Relaxed structures: R-3m RbTmO2(0001) on Fm-3m SrSe(100)

12 cells of RbTmO2(0001) on 6 of SrSe(100), with [11-20] along [01-3]; the film is strained by +2.1% and −4.6% in the plane and +0.8% along its normal. The learned potential PET-MAD placed the film on the substrate, for up to three pairs of terminations. DFT then relaxed up to 6 Å on each side of the interface, with the rest of the substrate held and the rest of the film rigid, and the same atoms of each slab alone.

The interface (72 O, 36 Rb, 36 Se, 36 Sr and 36 Tm atoms), relaxed in r2SCAN+rVV10:
216
Lattice="4.4203 8.8405 0 -8.8405 8.8405 0 0 0 51.84" pbc="T T F"
Se 0.001 0.004 6.631
Se -4.42 4.425 6.631
Se 0.001 4.424 6.631
Se -4.42 8.845 6.631
Se 0.001 8.845 6.631
Se -4.42 13.265 6.631
Sr -2.209 2.214 6.712
Sr -6.629 6.634 6.712
Sr -2.209 6.634 6.712
Sr 2.212 6.634 6.712
Sr -6.629 11.054 6.712
Sr -2.209 11.054 6.712
Sr -4.415 4.425 9.75
Sr 0.005 4.425 9.75
Sr -8.835 8.845 9.75
Sr -4.415 8.845 9.75
Sr 0.005 8.845 9.75
Sr -4.415 13.266 9.75
Se -2.21 2.214 9.775
Se -6.63 6.634 9.775
Se -2.21 6.634 9.775
Se 2.211 6.634 9.775
Se -6.63 11.054 9.775
Se -2.21 11.054 9.775
Se 0 0 12.886
Sr -2.21 2.21 12.886
Se -4.42 4.42 12.886
Se 0 4.42 12.886
Sr -6.63 6.63 12.886
Sr -2.21 6.63 12.886
Sr 2.21 6.63 12.886
Se -4.42 8.84 12.886
Se 0 8.841 12.886
Sr -6.63 11.051 12.886
Sr -2.21 11.051 12.886
Se -4.42 13.261 12.886
Sr 0 0 16.011
Se -2.21 2.21 16.011
Sr -4.42 4.42 16.011
Sr 0 4.42 16.011
Se -6.63 6.63 16.011
Se -2.21 6.63 16.011
Se 2.21 6.63 16.011
Sr -4.42 8.84 16.011
Sr 0 8.841 16.011
Se -6.63 11.051 16.011
Se -2.21 11.051 16.011
Sr -4.42 13.261 16.011
Se -0.009 4.427 19.132
Sr -2.216 6.64 19.147
Se -4.43 8.847 19.131
Sr 2.211 11.04 19.148
Sr -6.636 11.061 19.147
Se 0.004 13.254 19.132
Sr -2.209 15.46 19.148
Se -4.417 17.673 19.132
Sr 2.208 6.63 19.158
Se -0.002 8.84 19.158
Sr -2.213 11.05 19.152
Se -4.423 13.262 19.158
Sr -4.395 4.405 22.177
Sr -0.032 4.433 22.174
Sr -8.816 8.827 22.174
Sr -0.004 8.839 22.243
Sr -4.453 8.855 22.175
Sr -4.424 13.261 22.243
Se -2.19 2.189 22.301
Se -6.611 6.611 22.301
Se -2.237 6.649 22.299
Se 2.206 6.631 22.342
Se -2.215 11.05 22.317
Se -6.658 11.071 22.299
Rb 0.055 2.257 26.073
Rb 1.544 5.208 26.082
Rb -5.211 5.264 26.088
Rb -3.533 8.098 26.082
Rb 2.959 8.168 26.082
Rb -2.167 11.101 26.08
O -3.434 6.186 27.885
O -8.59 9.132 27.881
O -1.948 9.125 27.891
O -7.111 12.079 27.888
O -0.49 12.086 27.887
O -5.643 15.028 27.884
O -1.483 3.17 27.976
O -0.012 6.12 27.976
O -5.158 9.057 27.962
O 1.457 9.065 27.98
O -3.697 12.02 27.98
O -2.232 14.96 27.993
Tm -3.207 4.188 28.96
Tm -1.73 7.13 28.987
Tm -6.885 10.079 28.962
Tm -0.26 10.084 28.975
Tm -5.416 13.027 28.977
Tm -3.948 15.978 28.977
Tm 0.081 4.199 29.119
Tm 1.551 7.147 29.126
Tm -5.076 7.152 29.124
Tm -3.604 10.093 29.115
Tm 3.028 10.097 29.122
Tm -2.13 13.039 29.134
O 0.262 2.227 30.213
O -4.896 5.177 30.218
O -1.639 5.205 30.167
O 1.731 5.177 30.218
O -3.425 8.124 30.218
O 3.205 8.123 30.217
O -6.796 8.158 30.164
O -0.165 8.153 30.173
O -5.321 11.096 30.163
O -1.953 11.066 30.217
O 1.308 11.102 30.165
O -3.853 14.049 30.175
Rb -1.441 3.249 32.292
Rb -3.283 6.196 32.292
Rb 0.032 6.196 32.292
Rb -8.44 9.143 32.292
Rb -5.125 9.143 32.292
Rb -1.809 9.143 32.292
Rb 1.506 9.143 32.292
Rb -6.966 12.089 32.292
Rb -3.651 12.089 32.292
Rb -0.336 12.089 32.292
Rb -5.493 15.036 32.292
Rb -2.178 15.036 32.292
O -3.184 4.218 34.407
O 0.131 4.218 34.407
O -5.026 7.165 34.407
O -1.711 7.165 34.407
O 1.605 7.165 34.407
O -6.868 10.112 34.407
O -3.552 10.112 34.407
O -0.237 10.112 34.407
O 3.078 10.112 34.407
O -5.394 13.059 34.407
O -2.079 13.059 34.407
O -3.921 16.006 34.407
Tm 0.278 2.267 35.548
Tm -4.879 5.213 35.548
Tm -1.563 5.213 35.548
Tm 1.752 5.213 35.548
Tm -6.72 8.16 35.548
Tm -3.405 8.16 35.548
Tm -0.09 8.16 35.548
Tm 3.225 8.16 35.548
Tm -5.247 11.107 35.548
Tm -1.932 11.107 35.548
Tm 1.383 11.107 35.548
Tm -3.774 14.054 35.548
O -1.416 3.261 36.689
O -3.258 6.208 36.689
O 0.057 6.208 36.689
O -8.415 9.155 36.689
O -5.1 9.155 36.689
O -1.785 9.155 36.689
O 1.531 9.155 36.689
O -6.941 12.102 36.689
O -3.626 12.102 36.689
O -0.311 12.102 36.689
O -5.468 15.049 36.689
O -2.153 15.049 36.689
Rb -3.16 4.231 38.803
Rb 0.155 4.231 38.803
Rb -5.002 7.178 38.803
Rb -1.687 7.178 38.803
Rb 1.629 7.178 38.803
Rb -6.843 10.125 38.803
Rb -3.528 10.125 38.803
Rb -0.213 10.125 38.803
Rb 3.102 10.125 38.803
Rb -5.37 13.072 38.803
Rb -2.055 13.072 38.803
Rb -3.897 16.019 38.803
O 0.294 2.309 40.858
O -1.488 5.22 40.906
O -4.863 5.255 40.858
O 1.768 5.255 40.858
O -6.645 8.167 40.906
O -3.389 8.202 40.858
O -0.015 8.167 40.906
O 3.241 8.202 40.858
O -5.171 11.114 40.906
O -1.916 11.149 40.858
O 1.459 11.114 40.906
O -3.698 14.06 40.906
Tm -3.206 6.229 42.009
Tm -8.363 9.176 42.009
Tm -1.732 9.176 42.009
Tm -6.889 12.123 42.009
Tm -0.259 12.123 42.009
Tm -5.416 15.07 42.009
Tm -1.387 3.29 42.17
Tm 0.086 6.237 42.17
Tm -5.071 9.184 42.17
Tm 1.559 9.184 42.17
Tm -3.598 12.131 42.17
Tm -2.124 15.077 42.17
O -3.106 4.314 43.192
O -1.633 7.26 43.192
O -6.79 10.207 43.192
O -0.159 10.207 43.192
O -5.316 13.154 43.192
O -3.843 16.101 43.192
O -1.162 1.301 43.285
O 0.312 4.248 43.285
O -4.845 7.195 43.285
O 1.785 7.195 43.285
O -3.372 10.142 43.285
O -1.898 13.088 43.285
Rb 0.532 2.275 45.139
Rb -4.625 5.221 45.139
Rb 2.005 5.221 45.139
Rb -3.152 8.168 45.139
Rb 3.479 8.168 45.139
Rb -1.678 11.115 45.139

The strained slab of R-3m RbTmO2(0001) alone (72 O, 36 Rb and 36 Tm atoms), relaxed in r2SCAN+rVV10:
144
Lattice="4.4203 8.8405 0 -8.8405 8.8405 0 0 0 33.6" pbc="T T F"
Rb 0.051 2.271 7.346
Rb -5.107 5.221 7.346
Rb 1.524 5.22 7.346
Rb -3.625 8.166 7.346
Rb 3.003 8.164 7.347
Rb -2.161 11.116 7.346
O -3.418 6.197 9.128
O -8.575 9.143 9.129
O -1.945 9.144 9.129
O -7.102 12.09 9.128
O -0.472 12.09 9.128
O -5.628 15.037 9.129
O -1.473 3.182 9.223
O 0 6.129 9.223
O -5.156 9.076 9.222
O 1.474 9.076 9.223
O -3.683 12.023 9.224
O -2.21 14.969 9.224
Tm -3.193 4.197 10.222
Tm -1.72 7.144 10.223
Tm -6.877 10.091 10.222
Tm -0.246 10.091 10.222
Tm -5.404 13.038 10.223
Tm -3.93 15.985 10.223
Tm 0.091 4.211 10.376
Tm -5.066 7.158 10.375
Tm 1.564 7.158 10.376
Tm -3.593 10.105 10.376
Tm 3.038 10.105 10.376
Tm -2.119 13.052 10.377
O -1.627 5.217 11.414
O -6.784 8.164 11.413
O -0.153 8.164 11.413
O -5.311 11.111 11.413
O 1.32 11.111 11.413
O -3.837 14.057 11.414
O 0.273 2.239 11.462
O -4.884 5.186 11.462
O 1.746 5.186 11.463
O -3.411 8.133 11.463
O 3.219 8.133 11.463
O -1.937 11.08 11.463
Rb -1.422 3.264 13.546
Rb -3.264 6.211 13.546
Rb 0.051 6.211 13.546
Rb -8.421 9.158 13.546
Rb -5.106 9.158 13.546
Rb -1.79 9.158 13.546
Rb 1.525 9.158 13.546
Rb -6.947 12.105 13.546
Rb -3.632 12.105 13.546
Rb -0.317 12.105 13.546
Rb -5.474 15.051 13.546
Rb -2.159 15.051 13.546
O -3.165 4.234 15.661
O 0.15 4.234 15.661
O -5.007 7.18 15.661
O -1.692 7.18 15.661
O 1.623 7.18 15.661
O -6.849 10.127 15.661
O -3.534 10.127 15.661
O -0.218 10.127 15.661
O 3.097 10.127 15.661
O -5.375 13.074 15.661
O -2.06 13.074 15.661
O -3.902 16.021 15.661
Tm 0.297 2.282 16.802
Tm -4.86 5.228 16.802
Tm -1.544 5.228 16.802
Tm 1.771 5.228 16.802
Tm -6.702 8.175 16.802
Tm -3.386 8.175 16.802
Tm -0.071 8.175 16.802
Tm 3.244 8.175 16.802
Tm -5.228 11.122 16.802
Tm -1.913 11.122 16.802
Tm 1.402 11.122 16.802
Tm -3.755 14.069 16.802
O -1.397 3.276 17.943
O -3.239 6.223 17.943
O 0.076 6.223 17.943
O -8.396 9.17 17.943
O -5.081 9.17 17.943
O -1.766 9.17 17.943
O 1.55 9.17 17.943
O -6.923 12.117 17.943
O -3.607 12.117 17.943
O -0.292 12.117 17.943
O -5.449 15.064 17.943
O -2.134 15.064 17.943
Rb -1.299 1.3 20.057
Rb -3.141 4.246 20.057
Rb 0.174 4.246 20.057
Rb -4.983 7.193 20.057
Rb -1.668 7.193 20.057
Rb 1.648 7.193 20.057
Rb -6.825 10.14 20.057
Rb -3.509 10.14 20.057
Rb -0.194 10.14 20.057
Rb -5.351 13.087 20.057
Rb -2.036 13.087 20.057
Rb -3.878 16.034 20.057
O 0.313 2.324 22.112
O -4.844 5.271 22.112
O 1.786 5.27 22.112
O -3.37 8.217 22.112
O 3.26 8.217 22.112
O -1.897 11.164 22.112
O -1.469 5.235 22.16
O -6.626 8.182 22.16
O 0.004 8.182 22.16
O -5.153 11.129 22.16
O 1.478 11.129 22.16
O -3.679 14.076 22.16
Tm -3.187 6.244 23.263
Tm -8.344 9.191 23.263
Tm -1.713 9.191 23.263
Tm -6.87 12.138 23.263
Tm -0.24 12.138 23.263
Tm -5.397 15.085 23.263
Tm -1.369 3.305 23.424
Tm 0.105 6.252 23.424
Tm -5.052 9.199 23.424
Tm 1.578 9.199 23.424
Tm -3.579 12.146 23.424
Tm -2.105 15.092 23.424
O -3.087 4.329 24.446
O -1.614 7.275 24.446
O -6.771 10.222 24.446
O -0.14 10.222 24.446
O -5.297 13.169 24.446
O -3.824 16.116 24.446
O -1.143 1.316 24.539
O 0.33 4.263 24.539
O -4.827 7.21 24.539
O 1.804 7.21 24.539
O -3.353 10.157 24.539
O -1.88 13.103 24.539
Rb 0.551 2.29 26.393
Rb -4.606 5.237 26.393
Rb 2.024 5.236 26.393
Rb -3.133 8.183 26.393
Rb 3.498 8.183 26.393
Rb -1.659 11.13 26.393
